Relaxed structures from a DFT study of C at the coincidence interface of Mo(110) with N-terminated TiN(111)

They can include metastable forms and reference structures, such as a clean host or a free molecule. Learned potentials proposed many of the starting structures, and made any amorphous part.

A periodic cell (CMo83N52Ti39), relaxed in r2SCAN with the first 40 atoms held:
175
Lattice="7.2762 2.5725 0 -1.819 12.8626 0 -0.2757 -3.5504 21.373" pbc="T T T"
Ti 0.015 -1.74 17.378
Ti 2.944 -1.738 17.407
Ti 1.447 0.794 17.412
Ti 4.363 0.821 17.388
Ti 2.827 3.326 17.446
Ti 5.783 3.336 17.439
Ti 4.052 11.103 17.44
Ti -0.108 3.313 17.484
Ti 4.223 5.902 17.507
Ti -0.28 8.522 17.497
Ti 1.272 5.947 17.57
Ti 2.655 8.497 17.606
Ti 5.615 8.504 17.551
N -0.018 -0.075 18.58
N 2.939 -0.001 18.638
N 1.364 2.379 18.619
N 4.292 2.438 18.578
N 1.493 -2.5 18.743
N 5.896 0.07 18.739
N 2.763 4.922 18.721
N 5.657 4.893 18.734
N -0.099 4.889 18.769
N 4.308 7.502 18.804
N 2.532 10.395 18.79
N 5.403 10.395 18.83
N 1.118 7.726 18.938
Mo 1.327 3.854 20.045
Mo 0.167 -1.526 20.117
Mo 2.932 -1.48 20.129
Mo 4.039 3.883 20.07
Mo 5.771 6.43 20.092
Mo 2.882 6.502 20.074
Mo -0.609 1.146 20.228
Mo 2.06 1.147 20.243
Mo 4.737 1.131 20.185
Mo -0.511 8.806 20.2
Mo 3.935 11.397 20.162
Mo 0.17 6.25 20.304
Mo 4.79 8.903 20.287
Mo 2.164 9.014 20.381
Mo 1.465 3.433 1
Mo 4.181 3.437 1.03
Mo 6.906 3.435 1.04
Mo 0.534 6.048 1.001
Mo 3.254 6.046 0.964
Mo 5.998 6.028 0.964
Mo 2.374 8.608 1.011
Mo 5.086 8.625 1.006
Mo 2.343 0.882 1.071
Mo -0.37 8.578 1.089
Mo 4.186 11.148 1.1
Mo -1.286 11.176 1.107
Mo 1.452 11.155 1.117
Mo 3.27 13.765 1.137
Mo -0.361 4.733 3.248
Mo 2.352 4.738 3.243
Mo 0.507 2.173 3.262
Mo 3.226 2.17 3.273
Mo 5.968 2.167 3.281
Mo 5.064 4.735 3.259
Mo 1.477 7.294 3.269
Mo 4.198 7.3 3.253
Mo 0.543 9.857 3.301
Mo 3.289 9.853 3.283
Mo 6.016 9.858 3.285
Mo -0.39 12.443 3.291
Mo 2.345 12.438 3.3
Mo 5.082 12.429 3.305
Mo 2.342 0.865 5.473
Mo 1.429 3.445 5.489
Mo 6.883 3.435 5.467
Mo 4.153 3.458 5.473
Mo 0.544 6.01 5.493
Mo 3.266 6.01 5.495
Mo 5.994 6.012 5.495
Mo -0.363 8.565 5.501
Mo 2.369 8.571 5.496
Mo 5.095 8.577 5.491
Mo -1.301 11.133 5.483
Mo 1.467 11.111 5.462
Mo 4.18 11.135 5.5
Mo 3.234 13.705 5.461
Mo 1.53 -0.54 7.583
Mo 5.876 2.101 7.629
Mo 0.498 2.108 7.732
Mo 3.196 2.12 7.7
Mo -0.313 4.774 7.716
Mo 2.393 4.764 7.725
Mo 5.084 4.785 7.729
Mo 1.507 7.313 7.738
Mo 4.239 7.331 7.726
Mo 0.537 9.831 7.75
Mo 2.331 12.391 7.72
Mo 5.051 12.397 7.736
Mo -1.239 7.298 7.753
Mo 3.293 9.848 7.756
C 0.109 0.18 8.867
Mo 4.504 0.74 10.031
Mo -0.216 8.489 10.036
Mo 2.674 8.456 10.039
Mo 5.566 8.457 10.048
Mo 1.312 11.058 10.017
Mo 4.176 11.052 10.02
Mo -1.625 11.172 10.008
Mo 1.54 0.848 10.131
Mo 2.877 3.306 10.062
Mo -0.157 3.372 10.079
Mo 5.866 3.41 10.128
Mo 1.227 5.891 10.062
Mo 4.159 5.894 10.072
N 3.026 -0.043 11.304
N 4.366 2.542 11.307
N 1.391 2.57 11.338
N 1.223 7.624 11.344
N -0.225 10.23 11.29
N 2.704 10.187 11.321
N 5.6 10.189 11.331
N 4.17 12.808 11.277
N 0.054 -0.035 11.429
N -0.217 5.091 11.364
N 2.723 5.087 11.351
N 5.668 5.126 11.354
N 4.138 7.629 11.353
Ti 2.645 11.925 12.519
Ti 1.54 -0.92 12.559
Ti -0.064 1.692 12.581
Ti 2.903 1.696 12.572
Ti 5.835 1.659 12.553
Ti 1.316 4.249 12.6
Ti 4.252 4.255 12.592
Ti -0.207 6.788 12.621
Ti 2.719 6.799 12.612
Ti 5.652 6.796 12.62
Ti -1.709 9.354 12.559
Ti 1.219 9.354 12.579
Ti 4.146 9.354 12.604
N 0.065 -1.788 13.741
N 1.456 0.798 13.743
N 4.397 0.785 13.733
N 5.775 3.372 13.75
N -0.121 3.379 13.799
N 2.823 3.378 13.779
N 1.27 5.945 13.816
N 4.203 5.95 13.813
N -0.237 8.498 13.793
N 2.685 8.498 13.812
N 5.612 8.507 13.818
N 1.186 11.068 13.759
N 4.11 11.066 13.775
Ti 0.005 -0.07 14.986
Ti 2.954 -0.08 14.988
Ti 5.877 -0.085 15
Ti 1.38 2.494 14.997
Ti 4.335 2.505 14.996
Ti 2.763 5.064 15.039
Ti 5.707 5.066 15.016
Ti -0.288 10.202 15.023
Ti 2.648 10.204 15.045
Ti -0.176 5.064 15.075
Ti 1.235 7.638 15.096
Ti 4.164 7.645 15.098
Ti 5.59 10.21 15.071
N 1.485 -0.922 16.187
N 4.42 -0.924 16.218
N -0.067 1.638 16.214
N 2.879 1.643 16.187
N 5.822 1.648 16.179
N 4.267 4.209 16.244
N 1.317 4.213 16.288
N -0.211 6.778 16.343
N 2.72 6.779 16.343
N 5.659 6.778 16.31
N 4.123 9.35 16.335
N -1.742 9.361 16.251
N 1.202 9.352 16.301

A periodic cell (CMo83N52Ti39), relaxed in r2SCAN with the first 40 atoms held:
175
Lattice="7.2762 2.5725 0 -1.819 12.8626 0 -0.2757 -3.5504 21.373" pbc="T T T"
Ti 0.015 -1.74 17.378
Ti 2.944 -1.738 17.407
Ti 1.447 0.794 17.412
Ti 4.363 0.821 17.388
Ti 2.827 3.326 17.446
Ti 5.783 3.336 17.439
Ti 4.052 11.103 17.44
Ti -0.108 3.313 17.484
Ti 4.223 5.902 17.507
Ti -0.28 8.522 17.497
Ti 1.272 5.947 17.57
Ti 2.655 8.497 17.606
Ti 5.615 8.504 17.551
N -0.018 -0.075 18.58
N 2.939 -0.001 18.638
N 1.364 2.379 18.619
N 4.292 2.438 18.578
N 1.493 -2.5 18.743
N 5.896 0.07 18.739
N 2.763 4.922 18.721
N 5.657 4.893 18.734
N -0.099 4.889 18.769
N 4.308 7.502 18.804
N 2.532 10.395 18.79
N 5.403 10.395 18.83
N 1.118 7.726 18.938
Mo 1.327 3.854 20.045
Mo 0.167 -1.526 20.117
Mo 2.932 -1.48 20.129
Mo 4.039 3.883 20.07
Mo 5.771 6.43 20.092
Mo 2.882 6.502 20.074
Mo -0.609 1.146 20.228
Mo 2.06 1.147 20.243
Mo 4.737 1.131 20.185
Mo -0.511 8.806 20.2
Mo 3.935 11.397 20.162
Mo 0.17 6.25 20.304
Mo 4.79 8.903 20.287
Mo 2.164 9.014 20.381
Mo 1.47 3.453 1.006
Mo 4.182 3.459 1.033
Mo 6.905 3.456 1.043
Mo 6.001 6.047 0.967
Mo 0.534 6.068 1.002
Mo 3.255 6.067 0.966
Mo 2.372 8.63 1.015
Mo 5.083 8.65 1.008
Mo 2.342 0.903 1.074
Mo -0.377 8.605 1.098
Mo -1.288 11.2 1.112
Mo 1.447 11.181 1.118
Mo 4.178 11.172 1.105
Mo 3.267 13.789 1.138
Mo -0.354 4.769 3.245
Mo 2.363 4.776 3.247
Mo 0.516 2.21 3.272
Mo 3.24 2.206 3.288
Mo 5.973 2.208 3.294
Mo 5.074 4.778 3.263
Mo 1.473 7.336 3.271
Mo 4.202 7.339 3.253
Mo 0.537 9.903 3.306
Mo 3.275 9.906 3.289
Mo 6.01 9.9 3.283
Mo -0.393 12.489 3.293
Mo 2.338 12.486 3.311
Mo 5.073 12.482 3.316
Mo 2.348 0.917 5.497
Mo 1.463 3.501 5.49
Mo 4.179 3.508 5.486
Mo 6.908 3.497 5.482
Mo 0.552 6.051 5.485
Mo 3.288 6.069 5.489
Mo 6.013 6.071 5.507
Mo -0.401 8.639 5.482
Mo 2.362 8.63 5.485
Mo 5.099 8.639 5.474
Mo -1.304 11.193 5.491
Mo 1.42 11.194 5.497
Mo 4.155 11.196 5.501
Mo 3.252 13.763 5.498
Mo 1.375 -0.409 7.714
Mo 0.623 2.24 7.743
Mo 3.279 2.183 7.702
Mo 5.964 2.162 7.692
Mo -0.271 4.826 7.72
Mo 5.243 4.788 7.74
Mo -1.305 7.332 7.747
Mo 4.246 7.373 7.75
Mo 1.35 7.453 7.673
Mo 3.228 9.91 7.737
Mo 2.272 12.447 7.743
Mo 2.518 4.853 7.768
Mo 0.456 9.912 7.752
Mo 5.005 12.439 7.751
C 2.736 6.617 8.921
Mo 1.107 5.854 10.022
Mo -0.245 8.453 10.022
Mo 2.644 8.509 10
Mo 1.293 11.041 10.014
Mo 4.171 11.027 10.026
Mo -1.593 11.062 10.01
Mo 1.585 0.745 10.07
Mo 4.571 0.786 10.05
Mo -0.131 3.308 10.07
Mo 2.82 3.288 10.059
Mo 5.837 3.267 10.077
Mo 4.288 5.773 10.067
Mo 5.567 8.438 10.056
N 0.072 -0.057 11.298
N 3.05 -0.073 11.293
N 1.37 2.518 11.333
N 4.334 2.533 11.313
N 2.716 5.072 11.33
N 1.219 7.603 11.326
N 4.124 7.601 11.336
N -0.199 10.186 11.311
N 2.701 10.183 11.336
N 5.6 10.171 11.338
N 4.171 12.773 11.295
N -0.239 5.039 11.381
N 5.741 5.039 11.387
Ti 1.522 -0.93 12.525
Ti 5.851 1.648 12.52
Ti 2.897 1.662 12.545
Ti 2.645 11.905 12.536
Ti -0.067 1.669 12.573
Ti 1.322 4.214 12.608
Ti 4.256 4.224 12.591
Ti -0.201 6.765 12.62
Ti 2.727 6.767 12.603
Ti 5.657 6.778 12.624
Ti -1.706 9.334 12.572
Ti 1.221 9.333 12.598
Ti 4.154 9.323 12.61
N 0.066 -1.802 13.735
N 1.46 0.772 13.731
N 4.402 0.774 13.722
N 5.782 3.344 13.746
N -0.119 3.353 13.801
N 2.826 3.352 13.767
N 1.27 5.924 13.813
N 4.207 5.922 13.807
N -0.235 8.477 13.799
N 2.688 8.479 13.811
N 5.612 8.486 13.822
N 1.181 11.056 13.757
N 4.109 11.05 13.778
Ti 0.011 -0.091 14.983
Ti 2.95 -0.093 14.985
Ti 5.878 -0.094 15.001
Ti 1.387 2.476 14.989
Ti 4.333 2.491 14.983
Ti 2.761 5.05 15.033
Ti 5.711 5.045 15.01
Ti -0.282 10.191 15.023
Ti 2.654 10.192 15.049
Ti -0.179 5.047 15.066
Ti 1.238 7.623 15.095
Ti 4.158 7.623 15.09
Ti 5.587 10.197 15.066
N 1.486 -0.93 16.187
N 4.421 -0.929 16.216
N -0.065 1.628 16.21
N 2.882 1.635 16.186
N 5.821 1.643 16.177
N 4.266 4.201 16.24
N -1.741 9.354 16.249
N 1.316 4.203 16.284
N -0.21 6.768 16.339
N 2.718 6.769 16.343
N 5.658 6.767 16.308
N 1.204 9.345 16.3
N 4.125 9.339 16.335

A periodic cell (CMo83N52Ti39), relaxed in r2SCAN with the first 40 atoms held:
175
Lattice="7.2762 2.5725 0 -1.819 12.8626 0 -0.2757 -3.5504 21.373" pbc="T T T"
Ti 0.015 -1.74 17.378
Ti 2.944 -1.738 17.407
Ti 1.447 0.794 17.412
Ti 4.363 0.821 17.388
Ti 2.827 3.326 17.446
Ti 5.783 3.336 17.439
Ti 4.052 11.103 17.44
Ti -0.108 3.313 17.484
Ti 4.223 5.902 17.507
Ti -0.28 8.522 17.497
Ti 1.272 5.947 17.57
Ti 2.655 8.497 17.606
Ti 5.615 8.504 17.551
N -0.018 -0.075 18.58
N 2.939 -0.001 18.638
N 1.364 2.379 18.619
N 4.292 2.438 18.578
N 1.493 -2.5 18.743
N 5.896 0.07 18.739
N 2.763 4.922 18.721
N 5.657 4.893 18.734
N -0.099 4.889 18.769
N 4.308 7.502 18.804
N 2.532 10.395 18.79
N 5.403 10.395 18.83
N 1.118 7.726 18.938
Mo 1.327 3.854 20.045
Mo 0.167 -1.526 20.117
Mo 2.932 -1.48 20.129
Mo 4.039 3.883 20.07
Mo 5.771 6.43 20.092
Mo 2.882 6.502 20.074
Mo -0.609 1.146 20.228
Mo 2.06 1.147 20.243
Mo 4.737 1.131 20.185
Mo -0.511 8.806 20.2
Mo 3.935 11.397 20.162
Mo 0.17 6.25 20.304
Mo 4.79 8.903 20.287
Mo 2.164 9.014 20.381
Mo 1.453 3.433 0.999
Mo 4.169 3.437 1.026
Mo 6.893 3.435 1.038
Mo 0.519 6.05 0.999
Mo 3.239 6.048 0.965
Mo 5.984 6.028 0.961
Mo 2.362 8.607 1.011
Mo 5.069 8.63 1.011
Mo 2.329 0.879 1.068
Mo -0.389 8.582 1.096
Mo 4.171 11.146 1.098
Mo -1.298 11.175 1.11
Mo 1.44 11.155 1.119
Mo 3.258 13.764 1.138
Mo -0.389 4.734 3.242
Mo 2.325 4.736 3.243
Mo 0.473 2.168 3.252
Mo 3.202 2.165 3.269
Mo 5.946 2.16 3.287
Mo 5.039 4.742 3.253
Mo 1.45 7.295 3.273
Mo 4.17 7.303 3.251
Mo 0.526 9.851 3.301
Mo 3.257 9.86 3.298
Mo 5.992 9.86 3.284
Mo -0.419 12.437 3.288
Mo 2.32 12.431 3.298
Mo 5.057 12.432 3.32
Mo 2.28 0.837 5.44
Mo 4.116 3.439 5.453
Mo 6.849 3.437 5.476
Mo 1.388 3.453 5.47
Mo 0.505 6.004 5.492
Mo 3.233 6.007 5.497
Mo 5.947 6.013 5.492
Mo -0.398 8.57 5.512
Mo 2.333 8.57 5.5
Mo 5.06 8.578 5.495
Mo -1.311 11.114 5.471
Mo 1.407 11.133 5.502
Mo 4.142 11.133 5.505
Mo 3.208 13.709 5.486
Mo 3.095 2.076 7.584
Mo 6.006 2.052 7.607
Mo 1.362 -0.474 7.711
Mo 0.445 2.137 7.712
Mo 5.024 4.701 7.736
Mo -0.371 4.762 7.72
Mo 2.333 4.795 7.718
Mo 1.469 7.316 7.739
Mo 4.197 7.333 7.727
Mo 2.259 12.388 7.723
Mo -1.273 7.295 7.75
Mo 0.497 9.838 7.761
Mo 3.248 9.855 7.76
Mo 5.015 12.399 7.751
C 4.518 2.753 8.866
Mo 1.563 0.728 10.044
Mo 4.573 0.883 10.007
Mo -0.208 8.461 10.036
Mo 2.673 8.453 10.044
Mo -1.583 11.064 10.025
Mo 1.294 11.064 10.017
Mo 4.179 11.062 10.029
Mo -0.077 3.306 10.075
Mo 2.932 3.395 10.101
Mo 1.233 5.883 10.065
Mo 4.176 5.934 10.082
Mo 5.59 8.457 10.056
Mo 5.889 3.425 10.159
N 0.1 -0.04 11.321
N 3.077 -0.037 11.264
N 1.429 2.548 11.309
N 1.235 7.613 11.35
N -0.193 10.194 11.315
N 2.703 10.189 11.323
N 5.602 10.191 11.336
N 4.147 12.807 11.282
N 4.384 2.547 11.422
N -0.203 5.072 11.358
N 2.736 5.101 11.358
N 5.72 5.14 11.36
N 4.149 7.645 11.367
Ti 1.548 -0.926 12.51
Ti 2.655 11.933 12.536
Ti -0.026 1.7 12.59
Ti 2.898 1.673 12.563
Ti 5.886 1.662 12.555
Ti 1.325 4.242 12.599
Ti 4.281 4.256 12.603
Ti -0.199 6.787 12.614
Ti 2.732 6.79 12.627
Ti 5.664 6.806 12.619
Ti -1.7 9.349 12.56
Ti 1.23 9.348 12.592
Ti 4.152 9.354 12.611
N 0.082 -1.791 13.74
N 1.469 0.784 13.735
N 4.414 0.79 13.728
N -0.109 3.381 13.802
N 2.838 3.374 13.772
N 5.797 3.372 13.754
N 1.276 5.944 13.82
N 4.219 5.947 13.818
N -0.229 8.492 13.798
N 2.693 8.495 13.816
N 5.622 8.507 13.821
N 1.19 11.069 13.755
N 4.118 11.068 13.775
Ti 0.021 -0.07 14.981
Ti 2.957 -0.079 14.984
Ti 5.881 -0.089 15.003
Ti 1.393 2.491 14.997
Ti 4.345 2.502 14.991
Ti 2.77 5.064 15.044
Ti 5.721 5.065 15.018
Ti -0.281 10.205 15.021
Ti 2.659 10.205 15.045
Ti -0.164 5.062 15.076
Ti 1.244 7.638 15.106
Ti 4.17 7.641 15.097
Ti 5.591 10.21 15.068
N 1.49 -0.924 16.188
N 4.422 -0.922 16.218
N -0.06 1.636 16.214
N 2.887 1.642 16.186
N 5.829 1.649 16.178
N 4.273 4.208 16.243
N 1.322 4.211 16.288
N -0.209 6.777 16.34
N 2.724 6.779 16.345
N 5.663 6.777 16.312
N 4.127 9.348 16.34
N -1.737 9.361 16.251
N 1.206 9.354 16.302

A periodic cell (CMo83N52Ti39), relaxed in r2SCAN with the first 40 atoms held:
175
Lattice="7.2762 2.5725 0 -1.819 12.8626 0 -0.2757 -3.5504 21.373" pbc="T T T"
Ti 0.015 -1.74 17.378
Ti 2.944 -1.738 17.407
Ti 1.447 0.794 17.412
Ti 4.363 0.821 17.388
Ti 2.827 3.326 17.446
Ti 5.783 3.336 17.439
Ti 4.052 11.103 17.44
Ti -0.108 3.313 17.484
Ti 4.223 5.902 17.507
Ti -0.28 8.522 17.497
Ti 1.272 5.947 17.57
Ti 2.655 8.497 17.606
Ti 5.615 8.504 17.551
N -0.018 -0.075 18.58
N 2.939 -0.001 18.638
N 1.364 2.379 18.619
N 4.292 2.438 18.578
N 1.493 -2.5 18.743
N 5.896 0.07 18.739
N 2.763 4.922 18.721
N 5.657 4.893 18.734
N -0.099 4.889 18.769
N 4.308 7.502 18.804
N 2.532 10.395 18.79
N 5.403 10.395 18.83
N 1.118 7.726 18.938
Mo 1.327 3.854 20.045
Mo 0.167 -1.526 20.117
Mo 2.932 -1.48 20.129
Mo 4.039 3.883 20.07
Mo 5.771 6.43 20.092
Mo 2.882 6.502 20.074
Mo -0.609 1.146 20.228
Mo 2.06 1.147 20.243
Mo 4.737 1.131 20.185
Mo -0.511 8.806 20.2
Mo 3.935 11.397 20.162
Mo 0.17 6.25 20.304
Mo 4.79 8.903 20.287
Mo 2.164 9.014 20.381
Mo 1.484 3.451 1.006
Mo 4.198 3.455 1.033
Mo 6.921 3.454 1.045
Mo 6.015 6.044 0.968
Mo 0.548 6.067 0.998
Mo 3.268 6.064 0.967
Mo 2.386 8.63 1.014
Mo 5.096 8.648 1.011
Mo 2.356 0.901 1.074
Mo -0.362 8.603 1.096
Mo -1.272 11.199 1.11
Mo 1.463 11.178 1.121
Mo 4.195 11.171 1.1
Mo 3.285 13.785 1.142
Mo -0.325 4.77 3.246
Mo 2.392 4.775 3.243
Mo 0.545 2.207 3.272
Mo 3.268 2.208 3.29
Mo 6.006 2.204 3.294
Mo 5.103 4.774 3.26
Mo 1.5 7.336 3.269
Mo 4.226 7.341 3.254
Mo 0.563 9.902 3.304
Mo 3.302 9.903 3.294
Mo 6.035 9.903 3.278
Mo -0.363 12.486 3.298
Mo 2.369 12.485 3.308
Mo 5.105 12.479 3.322
Mo -0.331 0.926 5.49
Mo 2.397 0.918 5.492
Mo 1.501 3.503 5.497
Mo 4.23 3.506 5.481
Mo 0.598 6.075 5.466
Mo 3.322 6.059 5.491
Mo 6.056 6.072 5.489
Mo -0.345 8.626 5.505
Mo 2.379 8.637 5.479
Mo 5.136 8.635 5.481
Mo -1.256 11.184 5.496
Mo 1.465 11.188 5.498
Mo 4.194 11.193 5.503
Mo 3.295 13.768 5.502
Mo 1.445 -0.426 7.704
Mo 0.733 2.192 7.743
Mo 3.362 2.218 7.724
Mo 6.027 2.166 7.69
Mo -0.215 4.816 7.727
Mo 2.526 4.829 7.722
Mo -1.242 7.349 7.736
Mo 1.498 7.35 7.737
Mo 4.167 7.451 7.681
Mo 2.325 12.447 7.734
Mo 5.31 4.852 7.769
Mo 0.527 9.87 7.756
Mo 3.263 9.914 7.753
Mo 5.053 12.448 7.755
C 5.593 6.622 8.916
Mo 3.993 5.876 10.037
Mo -0.223 8.458 10.034
Mo 2.638 8.451 10.025
Mo 5.526 8.514 10
Mo 4.175 11.035 10.022
Mo -1.609 11.082 10.033
Mo 1.296 11.057 10.013
Mo 1.533 0.712 10.074
Mo 4.541 0.772 10.057
Mo -0.088 3.227 10.058
Mo 2.795 3.311 10.066
Mo 5.784 3.286 10.062
Mo 1.18 5.878 10.057
N 3.023 -0.064 11.297
N 0.018 -0.041 11.303
N 4.311 2.531 11.317
N -0.253 5.048 11.338
N 5.635 5.088 11.32
N 1.218 7.606 11.347
N 4.117 7.619 11.332
N -0.202 10.197 11.31
N 2.695 10.178 11.322
N 5.596 10.184 11.344
N 4.157 12.778 11.297
N 1.383 2.485 11.367
N 2.663 5.051 11.383
Ti 1.503 -0.927 12.522
Ti 5.832 1.648 12.525
Ti 2.625 11.922 12.536
Ti -0.091 1.661 12.573
Ti 2.867 1.672 12.55
Ti 1.297 4.222 12.61
Ti 4.248 4.225 12.596
Ti -0.209 6.754 12.618
Ti 2.711 6.775 12.622
Ti 5.638 6.77 12.6
Ti -1.714 9.329 12.563
Ti 1.214 9.339 12.597
Ti 4.134 9.338 12.611
N 0.054 -1.799 13.733
N 1.443 0.773 13.732
N 4.388 0.777 13.728
N 5.761 3.35 13.743
N -0.14 3.352 13.79
N 2.81 3.351 13.777
N 1.255 5.925 13.822
N 4.192 5.928 13.806
N -0.247 8.481 13.796
N 2.678 8.482 13.815
N 5.603 8.491 13.815
N 1.17 11.059 13.754
N 4.101 11.054 13.777
Ti -0.007 -0.079 14.977
Ti 2.946 -0.096 14.987
Ti 5.871 -0.096 15
Ti 1.366 2.473 14.989
Ti 4.33 2.491 14.986
Ti 2.746 5.049 15.03
Ti 5.693 5.055 15.006
Ti -0.291 10.197 15.024
Ti -0.191 5.045 15.069
Ti 1.227 7.627 15.094
Ti 4.155 7.629 15.088
Ti 2.648 10.19 15.051
Ti 5.584 10.201 15.073
N 1.477 -0.925 16.185
N 4.417 -0.929 16.216
N -0.076 1.63 16.212
N 2.875 1.636 16.183
N 5.817 1.642 16.179
N 4.259 4.201 16.241
N -1.743 9.356 16.25
N 1.311 4.203 16.284
N -0.213 6.768 16.339
N 2.716 6.77 16.341
N 5.652 6.768 16.309
N 1.199 9.347 16.3
N 4.121 9.34 16.335

A periodic cell (CMo83N52Ti39), relaxed in r2SCAN with the first 40 atoms held:
175
Lattice="7.2762 2.5725 0 -1.819 12.8626 0 -0.2757 -3.5504 21.373" pbc="T T T"
Ti 0.015 -1.74 17.378
Ti 2.944 -1.738 17.407
Ti 1.447 0.794 17.412
Ti 4.363 0.821 17.388
Ti 2.827 3.326 17.446
Ti 5.783 3.336 17.439
Ti 4.052 11.103 17.44
Ti -0.108 3.313 17.484
Ti 4.223 5.902 17.507
Ti -0.28 8.522 17.497
Ti 1.272 5.947 17.57
Ti 2.655 8.497 17.606
Ti 5.615 8.504 17.551
N -0.018 -0.075 18.58
N 2.939 -0.001 18.638
N 1.364 2.379 18.619
N 4.292 2.438 18.578
N 1.493 -2.5 18.743
N 5.896 0.07 18.739
N 2.763 4.922 18.721
N 5.657 4.893 18.734
N -0.099 4.889 18.769
N 4.308 7.502 18.804
N 2.532 10.395 18.79
N 5.403 10.395 18.83
N 1.118 7.726 18.938
Mo 1.327 3.854 20.045
Mo 0.167 -1.526 20.117
Mo 2.932 -1.48 20.129
Mo 4.039 3.883 20.07
Mo 5.771 6.43 20.092
Mo 2.882 6.502 20.074
Mo -0.609 1.146 20.228
Mo 2.06 1.147 20.243
Mo 4.737 1.131 20.185
Mo -0.511 8.806 20.2
Mo 3.935 11.397 20.162
Mo 0.17 6.25 20.304
Mo 4.79 8.903 20.287
Mo 2.164 9.014 20.381
Mo 1.477 3.433 1.003
Mo 4.19 3.436 1.03
Mo 6.917 3.433 1.044
Mo 0.548 6.044 0.996
Mo 3.265 6.045 0.966
Mo 6.011 6.025 0.964
Mo 2.389 8.604 1.006
Mo 5.096 8.625 1.008
Mo 2.354 0.88 1.074
Mo -0.357 8.58 1.091
Mo 4.197 11.147 1.097
Mo -1.273 11.176 1.106
Mo 1.462 11.155 1.114
Mo 3.282 13.766 1.139
Mo -0.335 4.729 3.249
Mo 2.377 4.737 3.249
Mo 4.222 7.297 3.248
Mo 0.531 2.166 3.271
Mo 3.254 2.172 3.28
Mo 5.99 2.171 3.283
Mo 5.088 4.736 3.259
Mo 1.5 7.292 3.27
Mo 6.045 9.85 3.268
Mo 0.566 9.852 3.29
Mo 3.301 9.858 3.286
Mo -0.372 12.449 3.289
Mo 2.37 12.441 3.302
Mo 5.107 12.434 3.307
Mo 2.369 0.861 5.476
Mo 1.475 3.443 5.493
Mo 4.189 3.448 5.488
Mo 6.917 3.453 5.488
Mo 0.577 6.008 5.488
Mo 3.301 6.013 5.498
Mo 6.023 6.012 5.493
Mo -0.328 8.566 5.499
Mo 2.402 8.566 5.487
Mo 5.129 8.575 5.486
Mo -1.27 11.134 5.47
Mo 1.462 11.129 5.482
Mo 4.241 11.109 5.452
Mo 3.29 13.726 5.471
Mo 2.507 12.305 7.566
Mo 1.38 -0.459 7.675
Mo 3.244 2.086 7.722
Mo 5.956 2.112 7.697
Mo 0.551 2.192 7.731
Mo -0.272 4.771 7.714
Mo 2.45 4.777 7.722
Mo 5.147 4.761 7.731
Mo -1.195 7.289 7.749
Mo 1.54 7.315 7.74
Mo 4.278 7.326 7.728
Mo 0.568 9.832 7.743
Mo 3.331 9.833 7.745
Mo 5.118 12.396 7.727
C 2.966 0.183 8.868
Mo -0.222 8.473 10.023
Mo 2.666 8.486 10.041
Mo 5.562 8.456 10.041
Mo -1.667 11.034 10.022
Mo 4.198 11.046 10.011
Mo 1.26 11.171 10.015
Mo 4.464 0.841 10.102
Mo -0.184 3.33 10.073
Mo 5.834 3.31 10.053
Mo 2.801 3.376 10.083
Mo 1.193 5.896 10.054
Mo 4.15 5.896 10.069
Mo 1.509 0.85 10.151
N 0.022 -0.043 11.314
N 1.328 2.576 11.348
N 4.344 2.563 11.322
N 5.655 5.098 11.339
N 1.218 7.625 11.339
N 4.125 7.635 11.347
N -0.204 10.222 11.295
N 2.672 10.226 11.295
N 5.601 10.188 11.327
N 4.119 12.808 11.298
N 2.991 -0.046 11.431
N -0.232 5.076 11.352
N 2.701 5.109 11.357
Ti -1.721 9.349 12.544
Ti 1.489 -0.92 12.553
Ti -0.096 1.695 12.585
Ti 2.864 1.695 12.561
Ti 5.832 1.678 12.557
Ti 1.301 4.241 12.604
Ti 4.244 4.259 12.584
Ti -0.214 6.789 12.615
Ti 2.709 6.8 12.621
Ti 5.635 6.805 12.605
Ti 1.208 9.358 12.58
Ti 4.134 9.359 12.588
Ti 2.639 11.927 12.571
N 0.048 -1.791 13.744
N 1.434 0.798 13.738
N 4.383 0.798 13.74
N -0.141 3.384 13.797
N 2.812 3.378 13.776
N 5.758 3.375 13.757
N 1.258 5.946 13.816
N 4.195 5.949 13.808
N -0.247 8.496 13.794
N 2.677 8.502 13.807
N 5.602 8.509 13.814
N 1.166 11.069 13.761
N 4.106 11.064 13.78
Ti -0.006 -0.068 14.992
Ti 2.939 -0.078 14.99
Ti 5.874 -0.085 15.004
Ti 1.365 2.496 14.997
Ti 4.324 2.506 14.994
Ti 2.751 5.067 15.039
Ti 5.698 5.066 15.012
Ti -0.293 10.205 15.021
Ti 2.644 10.2 15.048
Ti -0.182 5.066 15.075
Ti 1.233 7.637 15.1
Ti 4.154 7.644 15.091
Ti 5.577 10.212 15.068
N 1.478 -0.923 16.188
N 4.414 -0.923 16.218
N -0.074 1.638 16.215
N 2.874 1.645 16.187
N 5.814 1.649 16.18
N 4.261 4.211 16.244
N 1.312 4.215 16.288
N -0.216 6.778 16.338
N 2.717 6.781 16.345
N 5.654 6.777 16.307
N 4.12 9.348 16.336
N -1.743 9.359 16.252
N 1.198 9.354 16.301
